Relaxed structures from a DFT study of an O vacancy near the interface of Al2O3 on Al0.25Ga0.75N(0001)

They can include metastable forms and reference structures, such as a clean host or a free molecule. Learned potentials proposed many of the starting structures, and made any amorphous part.

A periodic cell (Al71Ga56H4N75O78, charge +1, net moment 1 μB), relaxed in r2SCAN:
284
Lattice="11.4785 0 0 -0.4415 11.47 0 -0.3357 -0.4538 23.5157" pbc="T T T"
N 3.484 0.887 0.02
N 5.571 3.181 0.033
N 2.522 4.001 0.13
N 10.943 4.796 0.127
N 7.836 5.495 0.062
N 0.794 10.095 0.071
N 0.349 1.684 0.202
N 8.716 2.399 0.157
N 4.706 6.291 0.205
N 6.912 8.592 0.182
N 6.529 0.165 0.316
N 1.727 7.082 0.278
N 10.034 7.843 0.326
N 3.937 9.328 0.251
N 9.106 10.921 0.338
Al 5.169 1.459 0.73
Ga 2.174 2.179 0.732
Ga 7.343 3.721 0.693
Ga 10.468 3.005 0.759
Ga 4.316 4.465 0.773
Ga 1.215 5.257 0.815
Ga 9.562 6.001 0.817
Ga 6.534 6.764 0.784
Al 3.479 7.574 0.849
Ga 2.559 10.625 0.768
Ga 10.948 11.342 0.816
Al 8.275 0.72 0.887
Ga 0.347 8.354 0.857
Ga 8.659 9.091 0.905
Al 5.656 9.837 0.858
N 5.167 1.395 2.673
N 2.148 2.17 2.705
N 10.51 2.971 2.71
N 7.392 3.728 2.689
N 4.312 4.491 2.73
N 6.519 6.8 2.737
N 3.393 7.561 2.734
N 5.655 9.894 2.745
N 2.548 10.67 2.726
N 8.234 0.685 2.764
N 1.235 5.306 2.764
N 9.606 6.015 2.768
N 0.389 8.308 2.796
N 8.719 9.092 2.82
N 10.944 11.374 2.756
Al 6.497 0.184 3.342
Al 3.44 0.934 3.339
Ga 5.634 3.194 3.323
Ga 2.544 3.977 3.346
Ga 0.361 1.7 3.358
Ga 8.73 2.476 3.356
Ga 10.946 4.748 3.382
Ga 7.827 5.503 3.361
Ga 4.748 6.285 3.353
Al 1.679 7.047 3.378
Ga 10.065 7.808 3.385
Ga 6.946 8.582 3.407
Ga 3.866 9.365 3.35
Ga 0.805 10.117 3.4
Ga 9.158 10.894 3.395
N 6.521 0.179 5.244
N 3.406 0.898 5.257
N 0.314 1.725 5.317
N 8.785 2.478 5.315
N 5.646 3.215 5.283
N 2.546 3.978 5.3
N 10.93 4.708 5.344
N 7.813 5.545 5.315
N 4.797 6.317 5.311
N 1.669 7.038 5.276
N 10.037 7.841 5.337
N 3.842 9.389 5.303
N 0.828 10.13 5.347
N 9.174 10.843 5.349
N 6.99 8.565 5.359
Ga 8.285 0.683 5.925
Ga 5.177 1.429 5.902
Ga 2.101 2.193 5.943
Al 10.506 2.96 5.946
Ga 7.418 3.733 5.916
Ga 4.323 4.509 5.887
Ga 1.226 5.258 5.948
Ga 9.609 6.027 5.917
Al 6.533 6.809 5.907
Ga 3.433 7.584 5.916
Ga 0.352 8.329 5.934
Al 8.737 9.09 5.927
Ga 5.634 9.87 5.918
Al 2.555 10.633 5.926
Ga -0.086 -0.079 5.96
N 4.279 4.5 7.831
N 6.543 6.811 7.796
N 8.763 9.104 7.825
N 2.579 10.608 7.83
N -0.048 -0.044 7.924
N 8.291 0.711 7.888
N 5.167 1.444 7.856
N 2.066 2.23 7.926
N 10.504 2.909 7.86
N 7.447 3.699 7.873
N 1.262 5.231 7.929
N 9.629 6.015 7.864
N 3.444 7.628 7.872
N 0.362 8.319 7.887
N 5.593 9.878 7.872
Ga 5.633 3.235 8.428
Ga 4.769 6.303 8.409
Ga 6.974 8.62 8.433
Ga 6.511 0.196 8.505
Ga 3.403 0.923 8.509
Al 0.337 1.698 8.539
Al 8.758 2.451 8.465
Al 2.583 3.972 8.47
Ga 10.921 4.721 8.496
Ga 7.848 5.524 8.453
Ga 1.694 7.058 8.505
Ga 10.07 7.801 8.489
Al 3.866 9.379 8.479
Ga 0.82 10.1 8.53
Ga 9.202 10.892 8.492
N 4.788 6.284 10.333
N 8.789 2.471 10.358
N 5.607 3.267 10.367
N 2.667 3.983 10.383
N 7.829 5.533 10.407
N 10.083 7.771 10.441
N 6.962 8.698 10.373
N 3.871 9.413 10.386
N 9.228 10.897 10.443
N 6.474 0.208 10.479
N 3.374 0.891 10.486
N 0.307 1.703 10.499
N 10.898 4.702 10.477
N 1.716 7.037 10.492
N 0.867 10.053 10.503
Ga 7.404 3.715 10.893
Ga 1.257 5.205 10.877
Ga 6.528 6.864 10.944
Ga 5.128 1.515 11.028
Al 4.396 4.565 10.968
Ga 3.521 7.594 10.994
Ga 8.772 9.119 10.978
Al 5.619 9.903 10.985
Ga 8.294 0.689 11.074
Ga 2.096 2.237 11.054
Al 10.462 2.948 11.058
Ga 9.564 6.016 11.12
Ga 0.358 8.264 11.128
Al 2.569 10.603 11.122
Ga -0.041 -0.16 11.153
H 8.347 0.69 12.615
O 7.303 3.348 12.728
O 4.764 4.754 12.727
O 1.224 5.005 12.717
O 6.662 7.324 12.72
O 5.389 9.861 12.733
O 3.926 7.435 12.805
O 9.124 8.998 12.812
O 4.72 2.023 12.857
O 10.388 3.046 12.91
O 2.632 10.787 12.931
O 1.864 2.428 12.984
O 9.078 6.15 12.965
O -0.196 10.787 12.967
O 0.258 7.898 13.067
Al 8.21 7.687 13.529
Al 5.675 3.382 13.599
Al 8.719 2.917 13.735
Al 0.549 3.581 13.668
Al 5.379 8.244 13.691
Al 4.033 5.979 13.831
Al 0.917 6.398 13.763
Al 4.216 10.667 13.818
Al 10.643 9.301 13.885
Al 3.31 2.193 13.987
Al 1.615 -0.253 14.191
O -0.28 5.324 14.583
O 8.696 1.383 14.674
Al 9.506 5.751 14.682
O 2.449 6.191 14.683
O 5.524 0.366 14.819
O 4.103 3.606 14.827
O 6.984 8.545 14.761
O 8.714 4.2 14.947
O 5.238 6.664 14.917
O 4.279 9.243 14.868
O 0.426 0.835 15.039
O 3.061 0.754 15.029
O 9.504 7.544 15.001
O 6.608 2.883 15.092
O 0.746 9.7 15.111
O 9.486 10.21 15.081
Al 10.164 0.472 15.255
Al 7.025 1.066 15.429
O 0.877 3.36 15.413
Al 8.027 9.548 15.829
Al 6.496 7.279 16.1
Al 7.414 4.014 16.262
Al 4.489 0.768 16.355
Al -0.073 4.734 16.357
Al 2.334 6.383 16.448
O 7.283 11.016 16.389
Al 0.572 1.919 16.555
Al 4.305 3.888 16.58
Al 3.999 9.056 16.564
O 9.697 5.657 16.736
O 2.482 8.131 16.723
O 10.33 1.259 16.796
Al 0.96 9.145 16.764
O 0.702 6.182 16.875
Al 9.623 7.441 16.932
O 6.151 1.329 17.035
O 7.971 8.18 16.99
O 3.816 2.289 17.133
O 5.907 4.404 17.241
O 5.263 7.973 17.239
O 3.24 5.136 17.296
O 10.769 8.784 17.268
O 3.925 10.68 17.295
O -0.205 3.397 17.549
O 8.498 3.651 17.639
Al 7.165 0.279 17.93
O 1.519 1.322 17.988
Al 9.629 2.352 17.967
O 1.533 9.814 18.358
Al 9.061 5.225 18.542
O 8.487 1.093 18.655
Al 3.268 2.241 18.82
O 9.7 7.061 18.808
Al 5.034 7.593 18.968
Al 10.281 9.243 18.951
Al 1.519 -0.073 19.109
Al 5.865 4.552 19.098
O 5.894 10.694 19.077
O 2.094 3.594 19.203
O 8.675 10.011 19.197
Al 4.075 10.578 19.23
O -0.639 10.939 19.18
Al 0.272 3.364 19.349
Al 2.905 5.224 19.262
O 4.627 5.922 19.299
O 3.708 8.743 19.264
O 1.668 6.562 19.35
O 3.39 0.53 19.472
O 10.559 2.054 19.495
O 4.773 3.186 19.535
O 10.633 4.832 19.459
Al 1.91 8.37 19.523
Al 9.837 0.387 19.587
O 7.527 5.093 19.559
Al -0.208 6.56 19.677
Al 7.102 9.595 19.723
O 6.483 8.005 19.799
O 0.079 8.411 19.922
O 1.568 -0.339 21.023
O 6.703 1.993 21.215
O 0.535 3.537 21.221
O 3.028 5.039 21.178
O 3.968 10.529 21.192
O 9.278 0.519 21.301
O 2.014 8.592 21.34
O 3.386 2.204 21.431
Al 5.213 2.843 21.435
O 5.782 4.683 21.395
O 10.789 6.275 21.44
O 8.928 3.761 21.473
Al 7.585 5.041 21.518
O 7.227 9.669 21.491
Al 3.167 0.379 21.564
O 8.006 6.84 21.593
O 4.8 7.558 21.583
O 10.015 9.197 21.624
Al 0.453 9.529 21.648
Al 10.579 4.458 21.74
Al 8.319 2.034 21.78
Al 2.225 3.556 21.77
Al 6.609 7.988 21.758
Al 4.454 5.811 21.859
Al 3.643 8.919 21.904
Al 9.616 7.455 22.017
Al 8.733 10.388 22.04
H 0.008 1.206 22.696
H 6.223 -0.305 22.805
H 1.356 6.648 22.773

A periodic cell (Al71Ga56H4N75O78, charge +2), relaxed in r2SCAN:
284
Lattice="11.4785 0 0 -0.4415 11.47 0 -0.3357 -0.4538 23.5157" pbc="T T T"
N 3.493 0.923 0.009
N 5.6 3.207 0.025
N 2.564 4.007 0.11
N 10.981 4.803 0.149
N 7.888 5.517 0.071
N 0.805 10.121 0.069
N 0.368 1.698 0.21
N 8.755 2.414 0.183
N 4.728 6.319 0.206
N 6.927 8.615 0.169
N 3.951 9.362 0.225
N 6.546 0.19 0.313
N 1.75 7.099 0.266
N 10.059 7.855 0.318
N 9.117 10.926 0.356
Al 5.19 1.477 0.729
Ga 2.181 2.201 0.747
Ga 7.391 3.743 0.71
Ga 10.501 3.016 0.79
Ga 4.343 4.495 0.778
Ga 1.255 5.273 0.817
Ga 9.604 6.02 0.836
Ga 6.565 6.785 0.781
Al 3.498 7.603 0.841
Ga 2.57 10.643 0.768
Ga 10.959 11.357 0.829
Al 8.293 0.732 0.902
Ga 0.368 8.37 0.856
Ga 8.676 9.094 0.91
Al 5.671 9.858 0.851
N 5.178 1.407 2.663
N 2.162 2.18 2.704
N 10.53 2.978 2.727
N 7.408 3.737 2.689
N 4.329 4.5 2.723
N 6.536 6.808 2.729
N 3.408 7.574 2.724
N 5.666 9.902 2.735
N 2.562 10.681 2.717
N 8.246 0.691 2.772
N 1.26 5.313 2.758
N 9.629 6.022 2.776
N 0.406 8.315 2.79
N 8.732 9.093 2.819
N 10.957 11.38 2.761
Al 6.507 0.189 3.341
Al 3.453 0.942 3.34
Ga 5.648 3.202 3.325
Ga 4.763 6.297 3.348
Ga 3.88 9.374 3.349
Ga 0.376 1.703 3.369
Ga 8.744 2.482 3.363
Ga 2.562 3.985 3.352
Ga 10.969 4.756 3.39
Ga 7.844 5.514 3.363
Al 1.697 7.056 3.376
Ga 10.082 7.816 3.39
Ga 6.956 8.59 3.406
Ga 0.818 10.122 3.401
Ga 9.17 10.895 3.399
N 6.523 0.173 5.239
N 3.413 0.895 5.252
N 0.324 1.719 5.319
N 8.791 2.475 5.314
N 5.652 3.212 5.277
N 2.553 3.976 5.298
N 10.942 4.706 5.343
N 7.82 5.544 5.312
N 4.802 6.315 5.303
N 1.676 7.035 5.271
N 10.047 7.838 5.335
N 3.848 9.385 5.297
N 0.836 10.124 5.344
N 9.18 10.836 5.348
N 6.994 8.562 5.354
Ga 8.288 0.676 5.916
Ga 5.183 1.425 5.898
Ga 2.109 2.19 5.944
Al 10.513 2.956 5.94
Ga 7.423 3.73 5.91
Ga 4.329 4.508 5.886
Ga 9.618 6.024 5.913
Al 6.536 6.805 5.902
Ga 3.437 7.579 5.914
Ga 0.36 8.323 5.935
Al 8.741 9.081 5.924
Ga 5.637 9.864 5.919
Al 2.562 10.628 5.922
Ga -0.08 -0.086 5.958
Ga 1.235 5.257 5.95
N 5.165 1.431 7.848
N 10.504 2.896 7.848
N 4.276 4.49 7.827
N 6.537 6.797 7.789
N 8.76 9.081 7.82
N 2.58 10.592 7.822
N -0.049 -0.061 7.92
N 8.286 0.691 7.874
N 2.067 2.219 7.923
N 7.445 3.686 7.863
N 1.262 5.22 7.929
N 9.631 6.002 7.856
N 3.438 7.611 7.87
N 0.363 8.302 7.887
N 5.588 9.86 7.875
Al 8.758 2.431 8.441
Ga 5.629 3.223 8.417
Ga 7.849 5.513 8.434
Ga 4.764 6.291 8.408
Ga 6.971 8.6 8.428
Ga 6.507 0.181 8.495
Ga 3.401 0.906 8.498
Al 0.334 1.687 8.524
Al 2.581 3.961 8.47
Ga 10.92 4.706 8.486
Ga 1.692 7.042 8.514
Ga 10.07 7.783 8.488
Al 3.856 9.358 8.479
Ga 0.824 10.082 8.518
Ga 9.195 10.87 8.472
N 8.781 2.436 10.328
N 4.777 6.264 10.332
N 5.6 3.25 10.354
N 2.656 3.967 10.386
N 7.826 5.514 10.384
N 10.076 7.741 10.444
N 6.952 8.662 10.373
N 3.846 9.377 10.388
N 9.211 10.858 10.418
N 6.458 0.18 10.47
N 3.365 0.864 10.471
N 0.297 1.687 10.484
N 10.889 4.673 10.464
N 1.704 7.01 10.511
N 0.865 10.029 10.488
Ga 7.41 3.692 10.841
Ga 1.24 5.179 10.887
Ga 6.521 6.828 10.93
Ga 5.116 1.494 11.008
Ga 2.093 2.212 11.033
Al 10.44 2.923 11.038
Al 4.385 4.545 10.962
Ga 3.51 7.556 11.019
Ga 8.759 9.085 10.97
Al 5.601 9.871 10.956
Ga -0.059 -0.179 11.082
Ga 8.283 0.658 11.053
Ga 9.559 5.977 11.111
Ga 0.347 8.245 11.127
Al 2.558 10.586 11.126
H 8.362 0.632 12.585
O 7.325 3.346 12.672
O 4.757 4.739 12.725
O 1.152 4.968 12.734
O 6.639 7.244 12.728
O 5.337 9.768 12.688
O 4.665 2.072 12.806
O 3.904 7.331 12.845
O 9.097 8.924 12.816
O 10.344 3.035 12.896
O -0.232 10.736 12.884
O 1.857 2.386 12.957
O 9.057 6.047 12.959
O 2.605 10.805 12.953
O 0.219 7.882 13.097
Al 5.698 3.381 13.485
Al 8.189 7.598 13.515
Al 0.526 3.489 13.61
Al 5.337 8.193 13.627
Al 8.676 2.898 13.736
Al 0.877 6.365 13.78
Al 10.617 9.319 13.821
Al 4.221 10.608 13.804
Al 4.009 5.871 13.909
Al 3.319 2.213 13.982
Al 1.512 -0.217 14.103
O 8.576 1.335 14.609
O 5.496 0.338 14.665
O -0.323 5.384 14.665
Al 9.436 5.617 14.688
O 2.406 6.162 14.717
O 6.877 8.562 14.736
O 0.222 0.864 14.829
O 3.942 3.668 14.871
O 4.232 9.169 14.853
O 2.829 0.852 15.046
O 6.449 2.885 14.978
O 5.278 6.546 14.988
O 9.237 7.374 15.04
O 8.634 4.085 15.056
O 0.671 9.767 15.105
O 9.407 10.149 15.061
Al 10.012 0.433 15.187
Al 6.878 1.046 15.334
O 0.784 3.332 15.355
Al 7.938 9.518 15.812
Al 6.279 7.489 16.095
Al 0.452 1.848 16.368
Al -0.101 4.682 16.376
O 7.16 10.949 16.405
Al 7.339 3.448 16.472
Al 2.292 6.344 16.479
Al 3.845 9.113 16.532
Al 4.331 3.87 16.596
O 10.247 1.224 16.73
O 2.373 8.116 16.678
Al 0.851 9.127 16.736
Al 3.268 0.755 16.771
O 9.662 5.599 16.791
Al 9.502 7.368 16.929
O 6.818 1.765 16.992
O 0.709 6.053 17.018
O 7.801 8.062 16.97
O 5.972 4.422 17.243
O 10.662 8.722 17.209
O 3.283 5.147 17.332
O 5.108 8.066 17.269
O 3.726 10.736 17.273
O 1.572 0.864 17.445
O 3.89 2.312 17.372
O -0.117 3.282 17.55
O 8.593 3.587 17.781
Al 7.289 0.39 17.9
Al 9.726 2.279 18.027
O 1.484 9.739 18.338
Al 9.098 5.172 18.552
O 8.608 1.05 18.785
O 9.677 7.068 18.816
Al 10.221 9.137 18.939
Al 1.488 -0.133 19.031
Al 4.994 7.653 19.009
O 5.858 10.836 19.004
Al 5.96 4.645 19.085
O -0.637 10.842 19.127
Al 3.572 2.357 19.194
O 2.181 3.536 19.225
Al 2.935 5.249 19.243
O 8.657 9.972 19.217
Al 4.049 10.619 19.208
O 3.299 0.562 19.341
O 4.676 5.952 19.298
O 3.673 8.796 19.3
Al 0.34 3.38 19.36
O 10.695 4.817 19.408
O 1.705 6.561 19.388
O 10.798 1.931 19.485
Al 1.882 8.368 19.534
O 5.029 3.233 19.648
O 7.584 5.151 19.585
Al -0.195 6.54 19.65
Al 9.931 0.326 19.662
Al 7.046 9.72 19.727
O 6.451 8.117 19.785
O 0.06 8.368 19.911
O 1.552 -0.317 20.983
O 3.936 10.596 21.15
O 0.578 3.583 21.219
O 3.1 5.032 21.154
O 6.785 1.961 21.276
O 3.422 2.205 21.277
O 1.996 8.629 21.343
O 9.382 0.526 21.359
O 10.777 6.258 21.418
Al 5.375 2.906 21.539
O 8.981 3.769 21.469
O 5.854 4.748 21.467
Al 7.646 5.091 21.548
O 7.196 9.755 21.498
Al 3.127 0.387 21.602
O 8.013 6.899 21.583
O 4.8 7.595 21.56
O 10.021 9.213 21.624
Al 6.617 8.045 21.745
Al 0.441 9.556 21.655
Al 8.399 2.038 21.816
Al 2.264 3.58 21.762
Al 10.619 4.468 21.784
Al 4.491 5.845 21.869
Al 3.637 8.96 21.876
Al 9.636 7.467 22.009
Al 8.737 10.393 22.067
H 0.012 1.218 22.705
H 6.26 -0.271 22.804
H 1.375 6.668 22.761

A periodic cell (Al71Ga56H4N75O78), relaxed in r2SCAN:
284
Lattice="11.4785 0 0 -0.4415 11.47 0 -0.3357 -0.4538 23.5157" pbc="T T T"
N 3.484 0.878 0.021
N 5.567 3.173 0.042
N 2.518 3.996 0.125
N 10.94 4.793 0.118
N 7.834 5.491 0.067
N 0.793 10.086 0.065
N 0.348 1.679 0.198
N 8.714 2.395 0.155
N 4.703 6.285 0.203
N 6.913 8.591 0.185
N 6.528 0.16 0.317
N 1.727 7.077 0.279
N 10.032 7.839 0.33
N 3.939 9.323 0.255
N 9.105 10.919 0.328
Al 5.166 1.452 0.73
Ga 2.174 2.174 0.724
Ga 7.34 3.716 0.688
Ga 10.467 3.003 0.75
Ga 4.312 4.461 0.768
Ga 1.211 5.251 0.807
Ga 9.56 5.996 0.812
Ga 6.531 6.76 0.779
Al 3.479 7.568 0.845
Ga 2.557 10.617 0.762
Ga 10.947 11.335 0.805
Al 8.275 0.716 0.881
Ga 0.346 8.348 0.853
Ga 8.658 9.09 0.9
Al 5.657 9.832 0.859
N 5.164 1.389 2.674
N 2.146 2.165 2.701
N 10.508 2.967 2.705
N 7.39 3.723 2.688
N 4.308 4.487 2.728
N 6.515 6.796 2.736
N 3.39 7.556 2.733
N 5.653 9.89 2.747
N 2.545 10.665 2.724
N 10.941 11.369 2.75
N 8.232 0.68 2.76
N 1.232 5.301 2.76
N 9.604 6.01 2.766
N 0.387 8.303 2.795
N 8.717 9.089 2.817
Al 6.496 0.18 3.341
Al 3.436 0.928 3.337
Ga 5.631 3.19 3.32
Ga 2.54 3.972 3.343
Ga 3.862 9.361 3.347
Ga 0.358 1.695 3.353
Ga 8.728 2.472 3.353
Ga 10.943 4.743 3.38
Ga 7.824 5.499 3.358
Ga 4.745 6.28 3.351
Al 1.676 7.042 3.375
Ga 10.062 7.804 3.381
Ga 6.944 8.577 3.405
Ga 0.801 10.113 3.396
Ga 9.156 10.89 3.392
N 6.519 0.176 5.242
N 3.402 0.894 5.255
N 0.31 1.72 5.313
N 8.782 2.474 5.313
N 5.643 3.211 5.28
N 2.541 3.973 5.297
N 10.925 4.702 5.341
N 7.809 5.541 5.313
N 4.793 6.313 5.309
N 1.664 7.034 5.274
N 10.033 7.836 5.334
N 3.838 9.385 5.3
N 0.824 10.126 5.344
N 9.17 10.838 5.346
N 6.987 8.56 5.357
Ga 8.283 0.679 5.926
Ga 5.173 1.426 5.902
Ga 2.096 2.188 5.944
Al 10.502 2.955 5.947
Ga 7.414 3.73 5.916
Ga 4.318 4.504 5.886
Ga 1.221 5.253 5.948
Ga 9.605 6.023 5.918
Al 6.529 6.804 5.907
Ga 3.428 7.579 5.915
Ga 0.347 8.325 5.935
Al 8.733 9.085 5.928
Ga 5.631 9.866 5.915
Al 2.55 10.63 5.925
Ga 11.388 -0.083 5.961
N 4.274 4.495 7.828
N 6.538 6.806 7.795
N 8.758 9.099 7.824
N 2.573 10.605 7.827
N -0.054 -0.05 7.922
N 8.288 0.706 7.887
N 5.163 1.442 7.853
N 2.059 2.225 7.923
N 10.5 2.903 7.86
N 7.443 3.696 7.872
N 1.256 5.226 7.925
N 9.623 6.011 7.862
N 3.438 7.624 7.868
N 0.354 8.317 7.884
N 5.589 9.875 7.865
Ga 5.63 3.233 8.434
Ga 4.762 6.298 8.411
Ga 6.968 8.617 8.436
Ga 6.506 0.192 8.507
Ga 3.398 0.92 8.512
Al 0.332 1.69 8.546
Al 8.753 2.446 8.469
Al 2.577 3.967 8.473
Ga 10.913 4.718 8.502
Ga 7.845 5.521 8.462
Ga 1.686 7.054 8.504
Ga 10.064 7.796 8.498
Al 3.862 9.378 8.476
Ga 0.814 10.096 8.536
Ga 9.198 10.886 8.5
N 4.777 6.278 10.331
N 8.783 2.466 10.357
N 5.606 3.267 10.368
N 2.661 3.977 10.381
N 7.823 5.533 10.413
N 10.075 7.766 10.445
N 6.951 8.696 10.37
N 3.866 9.415 10.376
N 9.223 10.888 10.446
N 6.467 0.205 10.472
N 3.371 0.89 10.484
N 0.303 1.69 10.5
N 10.888 4.698 10.477
N 1.706 7.033 10.479
N 0.861 10.05 10.504
Ga 7.404 3.712 10.909
Ga 1.249 5.202 10.878
Ga 6.515 6.863 10.948
Ga 5.127 1.514 11.034
Al 4.388 4.559 10.976
Ga 3.51 7.596 10.982
Ga 8.759 9.111 10.994
Al 5.61 9.902 10.993
Ga 8.287 0.682 11.078
Ga 2.088 2.231 11.065
Al 10.459 2.938 11.061
Ga 9.555 6.016 11.147
Ga 0.352 8.261 11.14
Al 2.564 10.601 11.122
Ga -0.051 -0.178 11.182
H 8.328 0.671 12.614
O 7.313 3.358 12.739
O 4.743 4.754 12.735
O 1.218 5 12.71
O 6.63 7.329 12.714
O 5.38 9.88 12.736
O 3.898 7.464 12.786
O 9.091 8.977 12.817
O 4.725 2.028 12.85
O 10.397 3.023 12.895
O 2.623 10.785 12.921
O 1.864 2.424 12.987
O 9.054 6.144 12.989
O 0.26 7.886 13.046
O -0.22 10.742 12.987
Al 8.175 7.668 13.548
Al 5.676 3.393 13.627
Al 0.534 3.586 13.673
Al 5.365 8.256 13.716
Al 8.731 2.915 13.758
Al 4.011 6.01 13.802
Al 0.902 6.392 13.762
Al 4.209 10.703 13.825
Al 10.595 9.226 13.942
Al 3.311 2.167 13.988
Al 1.152 11.178 14.201
O -0.286 5.33 14.575
O 8.683 1.359 14.65
Al 9.478 5.765 14.733
O 2.439 6.18 14.665
O 5.533 0.411 14.814
O 4.112 3.554 14.841
O 6.994 8.52 14.767
O 5.167 6.71 14.899
O 4.282 9.28 14.867
O 3.069 0.711 15.016
O 8.875 4.13 14.989
O 9.635 7.605 14.979
O 0.423 0.809 15.064
O 6.654 2.96 15.104
O 0.756 9.664 15.123
O 9.463 10.213 15.101
Al 10.147 0.469 15.262
Al 7.022 1.135 15.447
O 0.872 3.352 15.41
Al 7.989 9.559 15.843
Al 6.582 7.095 16.053
Al 7.429 4.259 16.215
Al -0.072 4.749 16.347
Al 4.489 0.752 16.359
Al 2.368 6.37 16.432
O 7.261 11.04 16.394
Al 0.553 1.925 16.563
Al 4.31 3.851 16.592
Al 4.066 9.019 16.559
O 9.756 5.704 16.749
O 2.533 8.116 16.732
O 10.302 1.295 16.79
Al 1.008 9.126 16.775
O 0.743 6.177 16.868
Al 9.664 7.486 16.911
O 6.121 1.343 17.045
O 8.038 8.223 16.999
O 3.782 2.259 17.14
O 5.33 7.921 17.214
O 5.873 4.35 17.282
O 3.245 5.115 17.302
O 10.827 8.788 17.301
O 3.948 10.652 17.293
O -0.2 3.418 17.551
O 8.489 3.727 17.634
Al 7.144 0.295 17.929
O 1.497 1.322 18.006
Al 9.587 2.397 17.953
O 1.57 9.809 18.375
Al 9.053 5.262 18.537
O 8.465 1.117 18.652
Al 3.258 2.23 18.829
O 9.717 7.097 18.836
Al 5.069 7.565 18.932
Al 10.277 9.231 18.963
Al 1.517 -0.083 19.111
Al 5.865 4.526 19.087
O 5.892 10.698 19.083
O 2.092 3.588 19.222
O 8.678 10.028 19.219
Al 4.074 10.558 19.214
O -0.64 10.938 19.182
Al 0.262 3.366 19.34
Al 2.907 5.22 19.254
O 4.63 5.91 19.323
O 3.74 8.716 19.262
O 1.668 6.559 19.36
O 3.39 0.518 19.476
O 10.533 2.073 19.48
O 10.624 4.843 19.484
Al 1.936 8.361 19.528
Al 9.83 0.399 19.563
O 4.766 3.168 19.56
O 7.515 5.106 19.581
Al -0.2 6.571 19.69
Al 7.101 9.595 19.715
O 6.489 8.001 19.806
O 0.1 8.428 19.949
O 1.569 -0.351 21.027
O 6.697 1.978 21.23
O 0.526 3.523 21.222
O 3.02 5.036 21.184
O 3.971 10.52 21.193
O 9.282 0.526 21.293
O 2.034 8.579 21.347
O 3.377 2.191 21.441
Al 5.207 2.834 21.431
O 5.778 4.666 21.419
O 8.919 3.758 21.477
Al 7.577 5.039 21.51
O 10.801 6.283 21.456
O 7.22 9.672 21.491
Al 3.169 0.366 21.556
O 8.007 6.837 21.605
O 4.811 7.551 21.603
O 10.009 9.191 21.628
Al 0.458 9.51 21.632
Al 10.573 4.46 21.717
Al 8.318 2.031 21.773
Al 2.219 3.549 21.757
Al 4.454 5.805 21.848
Al 6.612 7.987 21.752
Al 3.658 8.912 21.905
Al 9.615 7.454 22.019
Al 8.732 10.391 22.023
H 0.006 1.203 22.692
H 6.221 -0.31 22.806
H 1.356 6.644 22.773
